Relaxed structures: amorphous In55Sn31Ga14 oxide

A learned potential made each cell by melting and quenching, and DFT then relaxed it at 0 K.

A cell of the glass, with its volume free (Ga5In21O63Sn12), relaxed in r2SCAN+rVV10:
101
Lattice="10.9117 0 0 0 10.9117 0 0 0 10.9117" pbc="T T T"
O 8.892 2.18 0.3
O 9.033 5.093 0.262
O 0.82 5.879 0.318
In 3.017 9.516 0.321
O 9.697 10.25 0.253
O 6.96 10.4 0.344
O 3.042 2.753 0.485
O 1.559 0.271 0.623
Sn 4.787 3.673 0.69
Ga 9.937 6.577 0.91
In 10.55 1.163 1.042
In 1.613 4.133 1.026
O 8.421 7.777 1.051
O 6.566 4.343 1.345
O 5.654 8.439 1.378
O 0.023 8.145 1.524
O 4.197 10.812 1.543
O 3.754 5.186 1.64
O 2.848 8.094 1.849
In 2.745 1.311 2.09
Sn 9.375 9.295 2.074
O 0.866 2.502 2.249
Sn 6.035 10.436 2.161
In 4.562 7.094 2.403
In 1.323 6.934 2.614
O 10.266 5.819 2.722
O 9.716 0.285 2.762
O 6.728 1.387 2.872
O 4.255 2.817 3.016
O 7.58 9.561 3.08
O 8.895 3.162 3.225
O 1.836 4.843 3.212
In 7.262 4.451 3.322
Ga 8.519 1.417 3.639
Ga 3.689 4.54 3.598
O 5.344 5.658 3.683
In 10.891 3.614 3.771
O 2.473 0.32 3.905
O 9.793 8.593 4.086
O 7.77 6.273 4.195
O 5.265 10.67 4.203
Sn 5.379 1.803 4.436
O 3.913 7.92 4.493
Sn 9.707 6.525 4.56
O 1.081 7.161 4.704
Sn 3.58 9.855 4.938
O 10.608 1.769 5.045
O 6.519 3.322 5.041
In 8.172 9.527 5.115
O 8.049 0.725 5.349
O 10.242 4.779 5.316
O 3.823 4.901 5.488
In 6.064 6.615 5.56
In 1.684 1.331 5.651
O 3.887 1.88 5.782
In 2.781 6.646 5.949
O 1.748 3.475 6.013
In 0.272 8.706 5.97
O 1.822 10.104 6.098
O 6.797 8.509 6.157
O 9.652 7.301 6.413
Sn 9.573 1.063 6.788
O 4.239 9.854 6.837
O 9.707 9.959 6.751
In 10.899 3.797 6.999
O 7.246 5.69 7.024
Sn 3.488 3.597 7.054
O 4.59 7.001 7.101
O 8.989 2.92 7.192
In 7.086 3.662 7.17
O 1.572 7.656 7.344
O 0.504 1.647 7.563
In 6.046 9.528 7.806
O 5.248 3.23 7.888
In 8.615 6.833 8.137
In 2.638 9.383 8.106
O 2.805 5.279 8.28
O 6.188 0.6 8.42
O 3.027 2.221 8.475
O 10.425 5.003 8.619
O 9.089 0.655 8.779
O 7.918 8.979 8.902
Ga 4.664 1.503 9
Sn 4.349 6.56 9.027
O 0.85 10.123 8.97
In 1.068 6.525 9.17
Sn 9.832 9.705 9.225
O 7.675 3.672 9.348
O 10.196 7.676 9.367
In 1.562 1.172 9.468
O 5.301 8.372 9.455
O 3.461 10.774 9.521
O 2.792 7.774 9.735
O 7.268 6.617 9.758
Sn 9.611 3.614 9.964
In 7.439 1.195 10.08
O 5.156 5.134 10.168
O 0.485 2.82 10.398
O 5.531 2.094 10.589
Ga 7.154 5.005 10.589
Sn 6.953 8.403 10.689

A cell of the glass, with its volume free (Ga5In21O63Sn12), relaxed in r2SCAN+rVV10:
101
Lattice="10.9432 0 0 0 10.9432 0 0 0 10.9432" pbc="T T T"
O 6.393 0.457 0.123
In 10.274 10.315 0.05
O 8.476 6.139 0.223
O 0.401 8.577 0.199
O 1.954 3.26 0.285
O 4.588 3.987 0.345
O 5.929 8.583 0.278
O 3.572 0.901 0.458
O 7.307 3.185 0.834
Sn 7.423 7.618 1.075
In 4.894 10.241 1.147
O 9.386 0.84 1.231
O 10.016 3.383 1.16
Sn 0.734 4.61 1.189
O 6.244 5.831 1.227
In 2.107 7.972 1.233
Sn 4.18 5.635 1.453
In 7.307 1.199 1.845
In 2.567 1.934 1.881
In 8.421 4.735 1.864
O 2.09 5.825 2.133
O 4.035 7.536 2.116
O 10.274 5.664 2.287
O 0.837 0.54 2.566
O 8.692 8.037 2.581
Sn 10.405 2.033 2.718
O 6.68 10.405 2.732
O 1.159 3.217 2.761
O 3.842 9.93 2.915
O 0.915 8.491 2.987
O 8.453 2.263 3.218
O 4.2 4.794 3.288
O 4.091 1.833 3.419
O 7.7 4.754 3.795
In 10.528 7.033 3.784
O 6.334 7.777 3.812
Ga 4.472 8.193 3.81
Sn 7.835 9.273 3.932
Ga 2.517 5.565 4.03
Sn 0.591 10.123 4.099
O 9.543 10.472 4.226
Ga 3.852 0.158 4.345
Ga 4.316 3.353 4.465
O 10.355 2.925 4.677
O 0.784 5.618 4.776
O 3.301 7.047 4.827
O 2.07 0.157 5.048
Sn 8.357 3.238 5.036
In 7.235 6.285 5.067
O 2.685 3.942 5.177
O 9.043 7.663 5.282
O 4.25 9.366 5.329
O 7.063 1.855 5.556
O 0.663 8.635 5.603
O 7.129 9.852 5.678
Sn 0.843 3.787 5.803
O 5.298 3.913 5.917
O 4.383 1 6.025
O 8.289 4.755 6.342
In 2.615 8.336 6.394
In 8.319 0.396 6.481
O 5.978 6.709 6.602
Ga 2.666 0.845 6.853
O 1.197 2.02 6.929
In 5.383 10.031 6.893
O 9.257 2.335 7.049
Sn 10.101 8.542 6.972
O 10.264 10.642 6.97
In 5.719 2.262 7.213
O 0.208 4.877 7.324
In 4.602 5.313 7.421
O 2.909 10.053 7.642
O 6.644 0.496 7.91
O 3.317 7.105 7.935
Sn 9.349 4.345 8.04
O 8.431 8.95 7.978
Sn 10.679 1.31 8.205
O 2.842 4.447 8.177
In 7.204 7.272 8.162
O 0.399 7.768 8.33
O 3.49 1.47 8.511
O 9.022 6.316 8.46
O 5.781 8.922 8.602
In 1.609 5.982 8.736
O 5.335 3.587 8.753
O 10.492 3.044 9.254
O 7.909 3.778 9.309
O 5.841 6.141 9.326
O 9.072 0.557 9.473
In 7.293 10.217 9.593
O 0.744 0.343 9.684
In 3.375 3.147 9.725
In 2.743 10.831 9.695
In 4.43 7.761 9.758
In 10.024 7.239 10.136
Sn 6.347 4.456 10.382
O 0.427 5.657 10.424
In 8.96 2.389 10.545
O 8.601 8.886 10.74
O 3.149 6.448 10.756
O 3.33 9.225 10.824

A cell of the glass, with its volume free (Ga6In20O61Sn11), relaxed in r2SCAN+rVV10:
98
Lattice="10.6959 0 0 0 10.6959 0 0 0 10.6959" pbc="T T T"
O 4.386 2.21 0.126
Sn 9.795 9.491 0.144
In 8.67 2.229 0.15
O 0.847 5.266 0.193
O 6.082 6.861 0.801
O 7.885 9.019 0.796
O 6.953 1.226 0.875
O 1.542 1.512 0.909
O 6.634 4.037 0.942
Ga 10.365 6.424 1.047
O 9.718 0.524 1.2
O 8.574 6.019 1.411
In 4.769 4.988 1.533
In 4.246 8.349 1.513
O 9.617 3.123 1.799
O 10.237 8.348 1.772
Sn 3.288 1.708 1.877
O 4.46 10.629 1.871
O 3.036 3.719 1.956
In 7.562 7.781 2.364
O 2.455 8.965 2.435
Sn 0.118 1.632 2.519
O 3.54 6.426 2.47
Sn 6.139 0.82 2.639
In 7.97 4.224 2.604
O 0.559 6.252 2.737
Ga 0.97 8.044 2.866
O 4.791 2.224 3.103
In 1.943 4.848 3.23
O 5.671 8.297 3.301
O 1.961 0.977 3.405
O 6.032 5.17 3.402
O 7.262 2.469 3.555
O 7.304 10.387 3.772
O 0.614 3.194 4.015
In 4.676 6.62 4.243
In 2.977 9.801 4.21
O 10.024 0.766 4.284
O 8.66 4.998 4.357
O 8.366 7.904 4.377
In 5.439 3.479 4.621
O 0.802 8.713 4.576
O 4.808 10.681 4.715
O 3.683 4.75 4.814
In 8.079 1.34 5.047
O 3.447 7.914 5.258
Sn 6.239 9.335 5.3
In 9.684 9.399 5.291
O 1.235 5.531 5.387
Ga 7.88 6.344 5.356
In 1.146 1.485 5.464
In 10.071 4.278 5.638
O 6.255 7.269 5.84
O 3.18 2.392 5.908
O 6.058 1.919 6.017
In 1.61 7.443 6.122
O 2.426 10.538 6.096
O 6.384 4.62 6.283
O 7.97 10.216 6.257
Sn 2.458 4.21 6.371
Sn 4.232 0.859 6.68
O 8.648 2.586 6.705
O 0.005 0.231 6.845
O 0.731 3.226 6.816
O 9.029 5.845 6.751
O 10.466 8.308 7.011
O 5.257 9.892 7.138
Sn 6.803 3.074 7.586
In 5.504 6.066 7.559
O 3.607 4.987 7.76
Ga 1.27 9.885 7.822
In 9.072 0.733 8.029
O 2.217 8.217 7.971
O 0.759 5.777 8.207
O 4.925 2.177 8.272
Sn 9.757 6.95 8.273
O 2.759 0.328 8.544
O 5.316 7.621 8.755
In 3.936 9.175 8.812
O 7.38 1.733 9.041
O 6.096 4.493 8.967
O 7.873 6.849 9.027
O 8.66 9.714 9.11
O 2.063 2.954 9.176
In 0.21 3.991 9.286
O 10.294 1.943 9.394
Sn 3.933 3.596 9.384
O 0.62 10.171 9.623
In 6.892 8.668 9.689
Ga 1.423 1.21 9.754
O 8.827 4.219 9.765
In 2.138 6.569 9.775
O 5.414 10.106 9.964
Ga 5.789 1.175 10.086
O 10.384 7.565 10.088
O 3.789 5.282 10.37
Sn 7.341 5.467 10.421
O 3.104 8.21 10.515

A cell of the glass, with its volume free (Ga5In21O63Sn12), relaxed in r2SCAN+rVV10:
101
Lattice="10.8395 0 0 0 10.8395 0 0 0 10.8395" pbc="T T T"
O 8.693 0.699 0.067
O 7.075 6.135 0.15
O 9.014 8.504 0.283
Ga 4.36 10.515 0.593
O 5.928 0.615 0.761
O 2.904 0.906 0.77
O 9.479 5.593 0.828
Sn 10.667 7.453 0.794
O 2.81 3.868 1.15
O 1.092 9.027 1.1
In 7.65 10.011 1.128
In 9.754 2.075 1.291
O 7.825 3.202 1.346
Sn 5.542 7.325 1.304
O 1.388 6.38 1.548
O 4.198 8.977 1.525
Ga 7.832 5.086 1.651
O 3.834 6.555 2.162
O 0.342 0.952 2.297
In 6.257 2.012 2.329
O 6.017 5.374 2.39
O 7.001 8.329 2.411
In 2.058 2.183 2.524
In 2.455 8.23 2.632
O 7.939 0.676 2.676
O 10.376 3.593 2.668
Sn 4.007 4.629 2.692
O 10.252 7.37 2.81
O 4.29 2.596 2.927
In 0.447 5.519 3.215
O 8.288 5.509 3.497
O 2.163 4.168 3.614
In 8.553 7.894 3.768
O 5.549 0.473 3.881
O 1.437 9.7 3.877
O 6.826 3.184 4.032
Sn 0.073 0.272 4.25
In 9.074 3.472 4.29
O 1.857 6.853 4.29
O 3.834 8.502 4.41
O 9.268 9.81 4.406
Sn 7.691 0.292 4.645
O 1.509 1.731 4.617
O 4.633 4.776 4.634
Sn 6.613 5.234 4.663
O 9.365 1.514 4.937
Ga 4.855 9.879 4.871
In 5.046 2.245 5.015
O 10.696 4.651 5.162
O 6.692 9.436 5.247
Sn 1.631 3.683 5.526
In 3.647 6.603 5.523
In 1.377 8.512 5.563
O 5.764 6.776 5.693
O 8.313 7.11 5.678
O 7.96 4.358 6.048
O 6.714 1.395 6.086
O 3.443 2.765 6.092
O 4.029 0.129 6.241
O 0.545 10.427 6.315
O 2.551 5.139 6.657
In 9.582 5.75 6.71
O 0.058 7.355 6.675
Sn 6.921 8.083 6.759
In 2.157 0.905 6.949
O 2.882 7.929 7.105
O 1.159 2.672 7.181
In 7.734 2.707 7.411
O 5.47 9.214 7.635
Ga 3.612 3.856 7.653
O 5.431 4.198 7.792
Sn 5.025 0.281 8.044
O 9.319 1.417 7.961
O 10.067 4.116 7.973
In 9.977 10.287 8.027
O 8.211 9.023 8.079
In 1.211 7.313 8.354
O 3.709 1.77 8.453
O 6.321 6.901 8.457
O 6.607 1.227 8.633
Ga 10.809 2.377 8.577
O 8.954 6.389 8.751
O 1.015 0.723 8.915
In 4.394 8.036 8.984
O 0.2 8.975 9.177
O 7.768 3.868 9.331
O 2.826 4.22 9.295
Sn 5.995 4.992 9.542
O 3.928 10.159 9.607
Sn 7.832 7.746 9.681
Sn 9.709 4.822 9.812
O 0.501 6.116 9.941
O 2.577 7.776 9.897
In 1.667 10.052 10.248
In 7.175 2.058 10.385
In 3.496 2.583 10.407
O 10.548 3.028 10.362
O 4.61 6.261 10.421
O 6.28 8.715 10.643
O 5.445 3.353 10.72
In 2.529 5.723 10.77

A cell of the glass, with its volume free (Ga5In21O63Sn12), relaxed in r2SCAN+rVV10:
101
Lattice="10.8713 0 0 0 10.8713 0 0 0 10.8713" pbc="T T T"
Ga 1.986 4.894 0.065
O 5.418 6.687 0.08
O 1.391 8.991 0.179
O 9.783 2.472 0.42
In 4.144 2.344 0.461
O 8.282 5.053 0.493
O 9.915 7.52 0.471
Sn 5.484 8.73 0.492
O 6.947 2.621 0.57
O 8.581 10.817 0.856
O 2.535 3.461 1.176
O 0.302 4.773 1.167
O 2.62 6.323 1.263
In 6.657 0.681 1.355
In 8.728 8.978 1.625
O 0.797 1.212 1.792
Sn 9.743 5.977 1.77
O 5.009 3.763 1.891
Sn 2.024 8.168 1.904
O 4.116 8.292 2.046
O 4.656 1.032 2.062
In 4.426 5.814 2.068
In 9.549 1.245 2.154
O 6.366 9.547 2.188
In 7.113 3.863 2.268
In 1.016 3.243 2.53
O 6.383 5.851 2.68
O 0.462 7.197 2.861
O 8.617 7.358 2.871
O 7.58 1.771 3.079
O 2.294 9.749 3.144
O 8.807 4.8 3.284
In 4.445 10.091 3.276
O 10.018 10.198 3.264
In 4.295 2.933 3.664
In 1.044 0.416 3.812
O 10.399 2.225 3.845
O 2.322 2.249 4.138
O 3.774 4.968 4.097
O 0.981 4.534 4.191
Sn 7.348 6.458 4.257
Ga 0.868 6.36 4.463
O 4.833 1.072 4.596
O 6.191 3.474 4.706
Sn 6.874 1.543 5.017
In 9.734 3.918 4.984
O 2.404 7.202 4.992
In 9.149 9.752 5.056
O 7.146 10.457 5.095
O 5.586 7.069 5.159
O 4.257 9.595 5.442
O 7.995 8.012 5.476
Ga 1.824 3.448 5.606
O 10.356 5.958 5.633
Sn 3.931 5.988 5.824
O 1.812 10.715 5.839
O 7.88 5.424 5.99
O 8.302 2.717 6.087
Sn 3.667 0.661 6.191
In 6.049 8.833 6.287
O 10.483 8.595 6.37
In 2.389 8.725 6.354
O 9.79 0.233 6.464
O 0.199 3.258 6.525
O 3.038 2.452 6.694
O 2.307 4.954 6.782
O 5.954 1.887 6.908
Sn 6.726 3.92 6.851
Sn 9.177 7.024 6.852
O 4.953 4.779 7.115
O 3.891 7.446 7.32
In 9.698 1.914 7.618
Ga 10.803 10.105 7.674
O 6.816 9.942 7.925
O 4.149 10.82 7.976
In 0.512 4.781 8.107
O 7.605 7.376 8.17
O 1.468 9.045 8.286
In 3.561 3.574 8.362
O 10.205 6.489 8.473
O 0.327 0.783 8.705
Sn 5.994 0.811 8.706
O 9.707 3.659 8.748
O 7.114 4.395 8.828
O 7.908 1.536 8.941
O 9.756 9.23 9.044
Ga 7.935 9.039 9.062
In 3.746 6.773 9.332
O 4.929 2.365 9.409
O 1.562 3.575 9.464
O 1.609 6.352 9.611
In 2.742 10.213 9.554
Sn 0.263 7.856 9.755
O 3.766 4.848 9.99
In 7.201 6.195 9.955
O 4.026 8.688 9.992
Sn 8.319 3.198 10.106
O 2.666 1.06 10.519
In 0.753 1.837 10.492
O 5.772 10.672 10.498
O 7.425 8.352 10.705
